Relaxed structures from a DFT study of Ta on Cu's site at the 1/2⟨110⟩ 60° dislocation in Cu (Fm-3m)

They can include metastable forms and reference structures, such as a clean host or a free molecule. Learned potentials proposed many of the starting structures, and made any amorphous part.

The defect in the dipole's cell (Cu629Ta), relaxed in PBEsol with the first 423 atoms held:
630
Lattice="38.3183 0 -0.6299 1.134 24.7042 0.6525 0 0 7.559" pbc="T T T"
Cu 37.302 9.267 -0.253
Cu 34.447 11.239 -0.177
Cu 31.819 0.883 -0.057
Cu 25.798 4.902 -0.086
Cu 21.376 4.965 -0.121
Cu 16.905 5.121 -0.135
Cu 22.924 6.986 -0.073
Cu 27.272 6.958 -0.053
Cu 31.613 7.018 -0.056
Cu 18.603 7.118 -0.092
Cu 35.933 7.139 -0.117
Cu 33.022 9.123 -0.106
Cu 30.176 11.139 -0.064
Cu 36.321 1.027 0.007
Cu 33.232 2.956 -0.027
Cu 37.722 3.107 0.033
Cu 30.205 4.933 -0.049
Cu 34.618 5.036 -0.019
Cu 24.434 9.028 -0.037
Cu 28.729 9.04 -0.048
Cu 20.152 9.137 -0.045
Cu 1.882 7.311 0.271
Cu 34.638 21.572 0.59
Cu 36.044 23.65 0.636
Cu 2.519 1.179 0.718
Cu 0.779 5.183 0.729
Cu 37.773 19.651 0.664
Cu 39.147 21.733 0.676
Cu 3.948 3.23 0.837
Cu 36.519 17.538 0.844
Cu 7.054 1.239 0.867
Cu 38.01 13.446 0.908
Cu 11.574 1.232 0.953
Cu 8.514 3.272 1.002
Cu 5.376 5.264 1.049
Cu 36.582 11.314 0.997
Cu 35.155 15.408 1.004
Cu 13.071 3.241 1.051
Cu 19.151 5.034 1.129
Cu 14.624 5.216 1.125
Cu 9.965 5.306 1.124
Cu 38.073 7.225 1.056
Cu 35.164 9.186 1.094
Cu 33.741 13.292 1.095
Cu 34.068 0.947 1.237
Cu 31.001 2.902 1.207
Cu 23.59 4.921 1.154
Cu 28.002 4.907 1.194
Cu 32.408 4.977 1.225
Cu 20.756 7.04 1.176
Cu 25.098 6.959 1.198
Cu 29.444 6.98 1.209
Cu 33.777 7.071 1.185
Cu 16.478 7.215 1.163
Cu 8.213 7.37 1.197
Cu 12.332 7.409 1.169
Cu 26.582 9.021 1.222
Cu 22.288 9.067 1.22
Cu 30.876 9.075 1.191
Cu 18.027 9.23 1.212
Cu 13.807 9.441 1.219
Cu 9.595 9.493 1.25
Cu 32.311 11.181 1.15
Cu 35.471 3.026 1.258
Cu 36.843 5.107 1.274
Cu 5.38 9.435 1.33
Cu 6.79 11.538 1.327
Cu 15.279 11.455 1.26
Cu 11.032 11.574 1.276
Cu 8.23 13.638 1.325
Cu 12.496 13.624 1.302
Cu 9.696 15.72 1.333
Cu 13.987 15.659 1.337
Cu 6.839 17.767 1.347
Cu 3.883 19.775 1.335
Cu 2.234 23.81 1.326
Cu 4.005 7.338 1.35
Cu 2.533 11.462 1.442
Cu 3.964 13.57 1.393
Cu 1.111 15.571 1.445
Cu 5.401 15.675 1.358
Cu 2.503 17.683 1.365
Cu 11.186 17.778 1.36
Cu 8.288 19.837 1.367
Cu 12.703 19.811 1.406
Cu 5.296 21.849 1.355
Cu 9.753 21.882 1.421
Cu 6.732 23.905 1.412
Cu 1.119 9.351 1.524
Cu 14.21 21.822 1.469
Cu 11.227 23.913 1.505
Cu 0.26 1.11 1.93
Cu 35.528 19.575 1.856
Cu 36.899 21.653 1.904
Cu 33.785 23.576 1.852
Cu 38.3 23.733 1.927
Cu 1.669 3.186 1.986
Cu 38.663 17.619 2.031
Cu 4.785 1.219 2.052
Cu 9.318 1.248 2.18
Cu 13.827 1.177 2.232
Cu 6.231 3.251 2.2
Cu 3.078 5.236 2.17
Cu 38.716 11.397 2.162
Cu 37.29 15.494 2.156
Cu 34.39 17.446 2.242
Cu 15.343 3.156 2.32
Cu 10.794 3.279 2.294
Cu 37.302 9.267 2.267
Cu 34.447 11.239 2.343
Cu 35.876 13.363 2.262
Cu 25.798 4.902 2.434
Cu 21.376 4.965 2.399
Cu 16.905 5.121 2.384
Cu 7.662 5.286 2.365
Cu 12.299 5.29 2.387
Cu 22.924 6.986 2.447
Cu 18.603 7.118 2.427
Cu 35.933 7.139 2.403
Cu 14.389 7.326 2.424
Cu 10.282 7.41 2.438
Cu 33.022 9.123 2.414
Cu 31.819 0.883 2.463
Cu 36.321 1.027 2.526
Cu 33.232 2.956 2.492
Cu 30.205 4.933 2.47
Cu 34.618 5.036 2.501
Cu 27.272 6.958 2.466
Cu 31.613 7.018 2.463
Cu 6.117 7.343 2.503
Cu 24.434 9.028 2.483
Cu 28.729 9.04 2.472
Cu 20.152 9.137 2.475
Cu 15.915 9.339 2.473
Cu 7.49 9.461 2.54
Cu 11.7 9.499 2.49
Cu 30.176 11.139 2.456
Cu 17.398 11.351 2.517
Cu 13.156 11.537 2.525
Cu 37.722 3.107 2.552
Cu 4.665 11.505 2.634
Cu 8.911 11.566 2.556
Cu 6.098 13.609 2.611
Cu 10.362 13.648 2.569
Cu 14.627 13.561 2.56
Cu 7.548 15.706 2.6
Cu 11.843 15.705 2.593
Cu 4.669 17.732 2.61
Cu 13.359 17.744 2.632
Cu 9.011 17.784 2.611
Cu 1.675 19.72 2.579
Cu 6.086 19.815 2.609
Cu 10.493 19.836 2.647
Cu 3.066 21.799 2.589
Cu 7.524 21.876 2.647
Cu 4.482 23.87 2.623
Cu 3.256 9.406 2.669
Cu 1.828 13.517 2.715
Cu 3.254 15.63 2.651
Cu 11.98 21.866 2.709
Cu 8.982 23.918 2.724
Cu 1.882 7.311 2.79
Cu 13.468 23.881 2.791
Cu 34.638 21.572 3.11
Cu 2.519 1.179 3.238
Cu 0.779 5.183 3.249
Cu 37.773 19.651 3.183
Cu 39.147 21.733 3.195
Cu 36.044 23.65 3.156
Cu 7.054 1.239 3.387
Cu 3.948 3.23 3.357
Cu 38.01 13.446 3.427
Cu 36.519 17.538 3.364
Cu 11.574 1.232 3.472
Cu 8.514 3.272 3.521
Cu 36.582 11.314 3.517
Cu 35.155 15.408 3.524
Cu 13.071 3.241 3.571
Cu 19.151 5.034 3.649
Cu 14.624 5.216 3.644
Cu 5.376 5.264 3.569
Cu 9.965 5.306 3.644
Cu 38.073 7.225 3.576
Cu 35.164 9.186 3.614
Cu 33.741 13.292 3.615
Cu 31.001 2.902 3.727
Cu 23.59 4.921 3.674
Cu 28.002 4.907 3.713
Cu 32.408 4.977 3.744
Cu 20.756 7.04 3.696
Cu 25.098 6.959 3.718
Cu 29.444 6.98 3.729
Cu 33.777 7.071 3.705
Cu 16.478 7.215 3.683
Cu 8.213 7.37 3.717
Cu 12.332 7.409 3.689
Cu 26.582 9.021 3.741
Cu 22.288 9.067 3.739
Cu 30.876 9.075 3.711
Cu 18.027 9.23 3.732
Cu 13.807 9.441 3.739
Cu 32.311 11.181 3.669
Cu 34.068 0.947 3.757
Cu 35.471 3.026 3.777
Cu 36.843 5.107 3.793
Cu 5.38 9.435 3.849
Cu 9.595 9.493 3.769
Cu 6.79 11.538 3.847
Cu 15.279 11.455 3.779
Cu 11.032 11.574 3.796
Cu 8.23 13.638 3.844
Cu 12.496 13.624 3.822
Cu 2.234 23.81 3.846
Cu 4.005 7.338 3.87
Cu 3.964 13.57 3.913
Cu 5.401 15.675 3.878
Cu 9.696 15.72 3.853
Cu 13.987 15.659 3.857
Cu 2.503 17.683 3.885
Cu 6.839 17.767 3.866
Cu 11.186 17.778 3.88
Cu 3.883 19.775 3.854
Cu 8.288 19.837 3.887
Cu 12.703 19.811 3.925
Cu 5.296 21.849 3.875
Cu 9.753 21.882 3.941
Cu 6.732 23.905 3.932
Cu 1.119 9.351 4.043
Cu 2.533 11.462 3.961
Cu 1.111 15.571 3.965
Cu 14.21 21.822 3.989
Cu 11.227 23.913 4.024
Cu 0.26 1.11 4.449
Cu 35.528 19.575 4.376
Cu 36.899 21.653 4.424
Cu 33.785 23.576 4.372
Cu 38.3 23.733 4.447
Cu 1.669 3.186 4.505
Cu 38.663 17.619 4.55
Cu 4.785 1.219 4.571
Cu 9.318 1.248 4.7
Cu 6.231 3.251 4.719
Cu 3.078 5.236 4.69
Cu 38.716 11.397 4.681
Cu 37.29 15.494 4.676
Cu 13.827 1.177 4.751
Cu 15.343 3.156 4.84
Cu 10.794 3.279 4.814
Cu 37.302 9.267 4.786
Cu 35.876 13.363 4.781
Cu 34.39 17.446 4.762
Cu 21.376 4.965 4.919
Cu 16.905 5.121 4.904
Cu 7.662 5.286 4.885
Cu 12.299 5.29 4.907
Cu 18.603 7.118 4.947
Cu 35.933 7.139 4.922
Cu 14.389 7.326 4.943
Cu 33.022 9.123 4.934
Cu 34.447 11.239 4.862
Cu 31.819 0.883 4.982
Cu 36.321 1.027 5.046
Cu 33.232 2.956 5.012
Cu 25.798 4.902 4.953
Cu 30.205 4.933 4.99
Cu 34.618 5.036 5.02
Cu 22.924 6.986 4.966
Cu 27.272 6.958 4.986
Cu 31.613 7.018 4.983
Cu 6.117 7.343 5.022
Cu 10.282 7.41 4.958
Cu 24.434 9.028 5.003
Cu 28.729 9.04 4.992
Cu 20.152 9.137 4.994
Cu 15.915 9.339 4.992
Cu 11.7 9.499 5.01
Cu 30.176 11.139 4.975
Cu 17.398 11.351 5.037
Cu 13.156 11.537 5.045
Cu 37.722 3.107 5.072
Cu 7.49 9.461 5.06
Cu 8.911 11.566 5.076
Cu 6.098 13.609 5.131
Cu 10.362 13.648 5.089
Cu 14.627 13.561 5.08
Cu 7.548 15.706 5.12
Cu 11.843 15.705 5.113
Cu 4.669 17.732 5.129
Cu 9.011 17.784 5.13
Cu 1.675 19.72 5.099
Cu 6.086 19.815 5.129
Cu 3.066 21.799 5.109
Cu 4.482 23.87 5.142
Cu 3.256 9.406 5.188
Cu 4.665 11.505 5.153
Cu 1.828 13.517 5.234
Cu 3.254 15.63 5.17
Cu 13.359 17.744 5.151
Cu 10.493 19.836 5.167
Cu 7.524 21.876 5.167
Cu 11.98 21.866 5.229
Cu 8.982 23.918 5.244
Cu 1.882 7.311 5.31
Cu 13.468 23.881 5.311
Cu 34.638 21.571 5.63
Cu 37.773 19.651 5.703
Cu 39.147 21.733 5.715
Cu 36.044 23.65 5.675
Cu 2.519 1.179 5.758
Cu 0.779 5.183 5.768
Cu 7.054 1.239 5.907
Cu 3.948 3.23 5.877
Cu 38.01 13.446 5.947
Cu 36.519 17.538 5.883
Cu 11.574 1.232 5.992
Cu 8.514 3.272 6.041
Cu 36.582 11.314 6.036
Cu 35.155 15.408 6.043
Cu 13.071 3.241 6.09
Cu 5.376 5.264 6.088
Cu 38.073 7.225 6.096
Cu 35.164 9.186 6.133
Cu 33.741 13.292 6.134
Cu 31.001 2.902 6.247
Cu 23.59 4.921 6.194
Cu 28.002 4.907 6.233
Cu 19.151 5.034 6.168
Cu 14.624 5.216 6.164
Cu 9.965 5.306 6.164
Cu 20.756 7.04 6.215
Cu 25.098 6.959 6.237
Cu 29.444 6.98 6.249
Cu 33.777 7.071 6.224
Cu 16.478 7.215 6.202
Cu 8.213 7.37 6.236
Cu 12.332 7.409 6.209
Cu 30.876 9.075 6.231
Cu 32.311 11.181 6.189
Cu 34.068 0.947 6.277
Cu 35.471 3.026 6.297
Cu 32.408 4.977 6.264
Cu 36.843 5.107 6.313
Cu 26.582 9.021 6.261
Cu 22.288 9.067 6.259
Cu 18.027 9.23 6.251
Cu 13.807 9.441 6.258
Cu 9.595 9.493 6.289
Cu 15.279 11.455 6.299
Cu 11.032 11.574 6.316
Cu 12.496 13.624 6.342
Cu 4.005 7.338 6.389
Cu 5.38 9.435 6.369
Cu 6.79 11.538 6.367
Cu 3.964 13.57 6.433
Cu 8.23 13.638 6.364
Cu 5.401 15.675 6.397
Cu 9.696 15.72 6.373
Cu 13.987 15.659 6.377
Cu 2.503 17.683 6.404
Cu 6.839 17.767 6.386
Cu 11.186 17.778 6.4
Cu 3.883 19.775 6.374
Cu 8.288 19.837 6.406
Cu 12.703 19.811 6.445
Cu 5.296 21.849 6.395
Cu 2.234 23.81 6.365
Cu 2.533 11.462 6.481
Cu 1.111 15.571 6.484
Cu 14.21 21.822 6.509
Cu 9.753 21.882 6.461
Cu 6.732 23.905 6.452
Cu 11.227 23.913 6.544
Cu 1.119 9.351 6.563
Cu 35.528 19.575 6.895
Cu 36.899 21.653 6.944
Cu 33.785 23.576 6.892
Cu 0.26 1.11 6.969
Cu 1.669 3.186 7.025
Cu 38.3 23.733 6.966
Cu 4.785 1.219 7.091
Cu 38.663 17.619 7.07
Cu 9.318 1.248 7.22
Cu 6.231 3.251 7.239
Cu 3.078 5.236 7.209
Cu 38.716 11.397 7.201
Cu 37.29 15.494 7.196
Cu 13.827 1.177 7.271
Cu 10.794 3.279 7.334
Cu 35.876 13.363 7.301
Cu 34.39 17.446 7.281
Cu 15.343 3.156 7.359
Cu 7.662 5.286 7.405
Cu 12.299 5.29 7.426
Cu 6.117 7.343 7.542
Cu 14.389 7.326 7.463
Cu 10.282 7.41 7.478
Cu 15.915 9.339 7.512
Cu 11.7 9.499 7.53
Cu 7.49 9.461 7.58
Cu 17.398 11.351 7.556
Cu 13.156 11.537 7.565
Cu 8.911 11.566 7.595
Cu 10.362 13.648 7.61
Cu 14.627 13.561 7.599
Cu 7.548 15.706 7.64
Cu 11.843 15.705 7.633
Cu 4.669 17.732 7.649
Cu 1.675 19.72 7.619
Cu 6.086 19.815 7.648
Cu 3.066 21.799 7.628
Cu 3.256 9.406 7.708
Cu 4.665 11.505 7.673
Cu 6.098 13.609 7.651
Cu 3.254 15.63 7.69
Cu 13.359 17.744 7.671
Cu 9.011 17.784 7.651
Cu 10.493 19.836 7.686
Cu 7.524 21.876 7.688
Cu 11.98 21.866 7.75
Cu 4.482 23.87 7.662
Cu 1.828 13.517 7.754
Cu 8.982 23.918 7.763
Cu 13.468 23.881 7.83
Cu 18.333 1 -0.263
Cu 27.332 0.839 -0.152
Cu 22.831 0.858 -0.225
Cu 19.85 2.972 -0.183
Cu 24.317 2.87 -0.144
Cu 28.777 2.876 -0.082
Cu 31.609 13.243 -0.092
Cu 25.915 11.084 -0.016
Cu 21.643 11.158 -0.005
Cu 23.115 13.17 0.028
Cu 27.363 13.176 -0.005
Cu 28.779 15.287 0.006
Cu 30.161 17.396 0.031
Cu 24.577 15.191 0.062
Cu 25.975 17.338 0.111
Cu 21.901 17.409 0.128
Ta 24.012 19.407 0.166
Cu 28.678 19.462 0.203
Cu 25.556 21.504 0.277
Cu 22.468 23.565 0.331
Cu 33.242 19.514 0.44
Cu 30.09 21.499 0.386
Cu 27.012 23.521 0.396
Cu 31.525 23.532 0.529
Cu 20.586 0.913 1.012
Cu 16.08 1.092 0.985
Cu 25.076 0.826 1.065
Cu 22.087 2.91 1.093
Cu 26.544 2.858 1.145
Cu 17.602 3.061 1.067
Cu 29.572 0.845 1.16
Cu 28.046 11.108 1.226
Cu 29.483 13.209 1.22
Cu 30.894 15.308 1.209
Cu 32.269 17.401 1.164
Cu 23.778 11.096 1.253
Cu 19.516 11.246 1.256
Cu 25.246 13.141 1.277
Cu 20.986 13.258 1.295
Cu 16.753 13.472 1.3
Cu 26.677 15.249 1.3
Cu 22.455 15.252 1.334
Cu 18.246 15.49 1.344
Cu 28.059 17.378 1.345
Cu 23.939 17.208 1.419
Cu 19.798 17.507 1.389
Cu 15.523 17.683 1.383
Cu 26.397 19.447 1.446
Cu 21.634 19.521 1.447
Cu 17.135 19.688 1.428
Cu 30.946 19.482 1.537
Cu 23.218 21.512 1.529
Cu 18.688 21.667 1.49
Cu 15.71 23.818 1.549
Cu 27.816 21.487 1.578
Cu 24.73 23.511 1.617
Cu 20.211 23.64 1.572
Cu 29.258 23.513 1.714
Cu 32.366 21.518 1.754
Cu 22.83 0.851 2.293
Cu 18.334 0.999 2.256
Cu 19.848 2.979 2.333
Cu 27.316 0.822 2.368
Cu 24.317 2.868 2.375
Cu 28.771 2.868 2.439
Cu 31.609 13.242 2.428
Cu 33.02 15.343 2.381
Cu 25.916 11.079 2.502
Cu 21.642 11.157 2.515
Cu 23.114 13.171 2.549
Cu 27.364 13.177 2.515
Cu 28.781 15.288 2.524
Cu 18.872 13.368 2.558
Cu 24.583 15.172 2.595
Cu 20.356 15.383 2.601
Cu 16.122 15.583 2.601
Cu 25.988 17.335 2.633
Cu 30.157 17.399 2.55
Cu 17.674 17.602 2.649
Cu 21.879 17.394 2.65
Cu 23.99 19.412 2.718
Cu 28.672 19.462 2.728
Cu 19.362 19.604 2.698
Cu 14.911 19.76 2.679
Cu 16.443 21.753 2.742
Cu 25.499 21.444 2.793
Cu 20.936 21.58 2.762
Cu 17.956 23.732 2.821
Cu 30.085 21.497 2.907
Cu 26.977 23.485 2.915
Cu 22.461 23.565 2.858
Cu 33.248 19.515 2.958
Cu 31.523 23.531 3.048
Cu 20.576 0.932 3.528
Cu 16.08 1.093 3.505
Cu 25.07 0.82 3.583
Cu 22.088 2.907 3.612
Cu 17.602 3.062 3.586
Cu 29.568 0.841 3.679
Cu 26.543 2.857 3.664
Cu 28.046 11.104 3.746
Cu 29.483 13.211 3.739
Cu 30.892 15.31 3.729
Cu 32.27 17.401 3.682
Cu 23.777 11.098 3.772
Cu 19.516 11.247 3.775
Cu 25.251 13.126 3.798
Cu 20.989 13.261 3.815
Cu 16.752 13.47 3.82
Cu 26.681 15.253 3.82
Cu 22.462 15.267 3.852
Cu 18.244 15.488 3.864
Cu 23.936 17.269 3.899
Cu 28.059 17.382 3.869
Cu 19.796 17.509 3.911
Cu 15.524 17.682 3.902
Cu 21.64 19.512 3.949
Cu 17.123 19.688 3.949
Cu 26.365 19.434 3.957
Cu 23.208 21.485 4.03
Cu 18.683 21.668 4.012
Cu 30.958 19.482 4.055
Cu 27.79 21.469 4.097
Cu 24.719 23.492 4.137
Cu 20.207 23.644 4.092
Cu 15.708 23.818 4.069
Cu 29.248 23.504 4.233
Cu 32.366 21.519 4.274
Cu 22.83 0.854 4.813
Cu 18.333 0.999 4.777
Cu 27.315 0.821 4.887
Cu 24.317 2.87 4.894
Cu 19.849 2.977 4.858
Cu 31.609 13.243 4.947
Cu 33.019 15.343 4.9
Cu 28.772 2.869 4.956
Cu 25.916 11.078 5.027
Cu 21.642 11.157 5.035
Cu 27.365 13.177 5.032
Cu 28.783 15.288 5.045
Cu 23.114 13.173 5.068
Cu 18.872 13.368 5.078
Cu 24.582 15.185 5.089
Cu 20.356 15.384 5.12
Cu 16.122 15.583 5.122
Cu 25.988 17.334 5.15
Cu 30.161 17.398 5.069
Cu 21.878 17.395 5.167
Cu 17.674 17.602 5.168
Cu 23.986 19.402 5.174
Cu 28.679 19.46 5.234
Cu 19.363 19.603 5.208
Cu 14.911 19.76 5.202
Cu 25.49 21.436 5.319
Cu 20.935 21.584 5.273
Cu 16.442 21.753 5.263
Cu 17.956 23.732 5.341
Cu 30.087 21.496 5.424
Cu 26.974 23.483 5.432
Cu 22.455 23.581 5.356
Cu 33.245 19.515 5.48
Cu 31.525 23.531 5.567
Cu 16.081 1.092 6.025
Cu 25.073 0.827 6.102
Cu 20.584 0.915 6.051
Cu 22.087 2.909 6.132
Cu 17.602 3.061 6.106
Cu 29.572 0.844 6.197
Cu 26.543 2.858 6.183
Cu 30.894 15.309 6.249
Cu 32.27 17.401 6.203
Cu 23.778 11.096 6.291
Cu 28.046 11.108 6.265
Cu 19.517 11.246 6.295
Cu 25.245 13.143 6.315
Cu 29.483 13.21 6.259
Cu 20.987 13.259 6.334
Cu 16.753 13.471 6.339
Cu 26.679 15.247 6.339
Cu 22.456 15.254 6.372
Cu 18.246 15.489 6.383
Cu 23.939 17.221 6.383
Cu 28.061 17.378 6.39
Cu 19.797 17.507 6.434
Cu 15.524 17.682 6.421
Cu 26.408 19.442 6.468
Cu 21.636 19.526 6.453
Cu 17.136 19.688 6.469
Cu 23.208 21.534 6.524
Cu 18.687 21.667 6.532
Cu 30.947 19.482 6.575
Cu 27.819 21.484 6.613
Cu 20.21 23.64 6.614
Cu 15.71 23.817 6.588
Cu 24.726 23.515 6.655
Cu 32.366 21.518 6.793
Cu 29.26 23.511 6.75
Cu 33.021 15.343 7.42
Cu 18.869 13.366 7.598
Cu 20.355 15.383 7.64
Cu 16.123 15.583 7.641
Cu 17.671 17.602 7.688
Cu 19.375 19.603 7.733
Cu 14.915 19.76 7.72
Cu 20.948 21.578 7.798
Cu 16.441 21.754 7.782
Cu 17.958 23.732 7.861
